Relaxed structures: Al0.8125Ga0.1875As0.5P0.5/In0.125Al0.1875Ga0.6875As on GaAs(001)

Each layer is strained to the substrate's lattice, and an alloy is one quasirandom cell.

A superlattice of the two layers (Al25As36Ga21In2P12), relaxed in r2SCAN:
96
Lattice="7.9917 0 0 0 7.9917 0 0 0 33.689" pbc="T T T"
Ga 7.956 4 0.634
Al 4.038 4.011 0.651
Al 3.999 7.978 0.689
Al 7.99 7.987 0.672
As 1.995 4.008 2.028
P 6.003 4.006 2.005
P 1.99 7.979 2.008
P 6.003 7.982 2.004
Al 6 1.998 3.312
Al 6.036 5.995 3.348
Al 1.995 1.946 3.364
Al 1.956 6.045 3.405
P 7.974 6.013 4.741
As 4.014 1.979 4.753
As 7.976 1.98 4.754
As 4.015 6.008 4.755
Al 3.997 3.994 6.144
Ga 7.988 4.047 6.099
Al 7.941 7.941 6.149
Al 4.047 7.989 6.197
As 1.985 4.01 7.543
As 6.006 4.01 7.543
As 1.981 7.975 7.541
P 6.011 7.972 7.545
Ga 6.047 1.948 8.894
Al 1.945 1.996 8.935
Al 6.001 6.039 8.94
Al 1.993 5.995 8.983
As 4.009 1.986 10.285
P 7.977 1.982 10.287
P 4.013 6.007 10.28
P 7.977 6.007 10.285
Al 4.051 4.046 11.628
Ga 7.939 3.996 11.591
Al 7.985 7.987 11.633
Al 4.001 7.942 11.67
As 1.988 4.008 12.971
P 6.006 4.011 12.991
P 1.985 7.976 12.969
P 6.005 7.976 12.98
Al 1.997 1.95 14.313
Al 5.992 1.991 14.285
Al 6.044 6.001 14.333
Al 1.944 6.038 14.357
As 4.001 1.989 15.719
As 7.983 1.981 15.704
As 3.998 6.002 15.708
P 7.985 6.012 15.712
Ga 0.001 4.041 17.052
Ga 3.988 4.003 17.125
Ga 7.983 7.948 17.108
Ga 3.999 7.985 17.149
As 1.962 4.006 18.515
As 6.022 4.014 18.496
As 1.983 7.982 18.556
As 6.003 7.975 18.553
Al 1.965 2.016 19.942
Ga 6.023 2.02 19.912
Al 1.974 5.975 19.966
Ga 6.012 5.972 19.968
As 4.011 2.09 21.281
As 3.994 5.901 21.338
As 7.969 1.999 21.393
As 7.987 5.994 21.431
In 4.018 0.02 22.836
Ga 7.956 0.017 22.848
Ga 4.025 3.973 22.826
Ga 7.968 3.979 22.841
As 2.004 3.898 24.209
As 1.898 0.1 24.305
As 5.995 3.992 24.313
As 6.078 7.989 24.406
Al 1.98 2.024 25.767
Ga 6.012 2.017 25.788
In 1.984 5.968 25.767
Ga 6.014 5.97 25.792
As 0.006 2.028 27.228
As 3.992 2.004 27.188
As 4.086 5.991 27.278
As 7.907 5.974 27.319
Ga 4.013 0.023 28.65
Ga 7.979 0.026 28.66
Ga 4.017 3.977 28.662
Ga 7.974 3.977 28.709
As 2.003 0.007 30.069
As 5.992 0.027 30.089
As 2.013 3.992 30.086
As 5.983 3.973 30.123
Al 2.01 1.998 31.508
Ga 5.987 1.988 31.544
Al 2.005 5.997 31.492
Ga 5.991 6.007 31.494
As 0.009 1.986 32.931
As 0.001 6.006 32.91
As 3.998 6.007 32.923
As 3.99 1.988 32.961
